Relaxed surfaces of Cr2O3 (R-3c)

Miller indices refer to the conventional cell with roughly a = 5.0 Å, c = 13.6 Å. A slab's termination, or an adsorbate's site, needn't be the most stable one. Unless it was free, the lattice is the bulk crystal's, which may come from another functional.

A (01-12) slab with H added as an adsorbate (8 Cr, 1 H and 12 O atoms, net moment 1 μB), relaxed in r2SCAN with the first 10 atoms held:
21
Lattice="4.944 0 0 0 5.3689 0 0 0 20.1362" pbc="T T F"
O 1.69 0.847 5.931
O 0.782 3.531 5.931
Cr 0.11 1.773 6.394
Cr 2.362 4.457 6.394
O 3.989 0.193 6.942
O 3.427 2.877 6.942
Cr 2.481 1.32 7.659
Cr 4.935 4.004 7.659
O 0.776 2.189 8.144
O 1.696 4.873 8.144
O 4.138 3.978 9.437
O 3.262 1.301 9.522
Cr 2.498 4.868 9.918
Cr 4.937 2.224 9.978
O 0.994 0.657 10.708
O 1.563 3.327 10.658
Cr 2.548 1.802 11.237
Cr 0.051 4.401 11.411
O 4.165 2.645 11.742
O 3.257 5.334 11.825
H 2.73 4.858 12.48

A (01-12) slab (8 Cr and 12 O atoms), relaxed in r2SCAN with the first 10 atoms held:
20
Lattice="4.944 0 0 0 5.3689 0 0 0 20.1362" pbc="T T F"
O 1.69 0.847 5.931
O 0.782 3.531 5.931
Cr 0.11 1.773 6.394
Cr 2.362 4.457 6.394
O 3.989 0.193 6.942
O 3.427 2.877 6.942
Cr 2.481 1.32 7.659
Cr 4.935 4.004 7.659
O 0.776 2.189 8.144
O 1.696 4.873 8.144
O 3.248 1.313 9.494
O 4.168 3.997 9.494
Cr 0.009 2.182 9.979
Cr 2.463 4.866 9.979
O 0.954 0.624 10.697
O 1.519 3.308 10.696
Cr 2.582 1.729 11.245
Cr 4.834 4.413 11.245
O 4.163 2.653 11.707
O 3.253 5.337 11.707

A (01-12) slab (8 Cr and 12 O atoms), relaxed in HSE06+D4 with the first 10 atoms held:
20
Lattice="4.944 0 0 0 5.3689 0 0 0 20.1362" pbc="T T F"
O 1.69 0.847 5.931
O 0.782 3.531 5.931
Cr 0.11 1.773 6.394
Cr 2.362 4.457 6.394
O 3.989 0.193 6.942
O 3.427 2.877 6.942
Cr 2.481 1.32 7.659
Cr 4.935 4.004 7.659
O 0.776 2.189 8.144
O 1.696 4.873 8.144
O 3.245 1.305 9.483
O 4.171 3.99 9.483
Cr 0.008 2.174 9.956
Cr 2.464 4.858 9.956
O 0.965 0.621 10.672
O 1.507 3.305 10.672
Cr 2.577 1.732 11.219
Cr 4.839 4.416 11.219
O 4.156 2.659 11.666
O 3.26 5.344 11.666

A (01-12) slab with H added as an adsorbate (8 Cr, 1 H and 12 O atoms, net moment 1 μB), relaxed in HSE06+D4 with the first 10 atoms held:
21
Lattice="4.944 0 0 0 5.3689 0 0 0 20.1362" pbc="T T F"
O 1.69 0.847 5.931
O 0.782 3.531 5.931
Cr 0.11 1.773 6.394
Cr 2.362 4.457 6.394
O 3.989 0.193 6.942
O 3.427 2.877 6.942
Cr 2.481 1.32 7.659
Cr 4.935 4.004 7.659
O 0.776 2.189 8.144
O 1.696 4.873 8.144
O 4.124 3.955 9.409
O 3.268 1.284 9.512
Cr 2.499 4.853 9.898
Cr 4.941 2.223 9.957
O 1.56 3.322 10.646
O 1.012 0.664 10.682
Cr 2.553 1.799 11.193
Cr 0.051 4.416 11.403
O 4.152 2.641 11.706
O 3.249 5.346 11.796
H 2.718 4.875 12.442
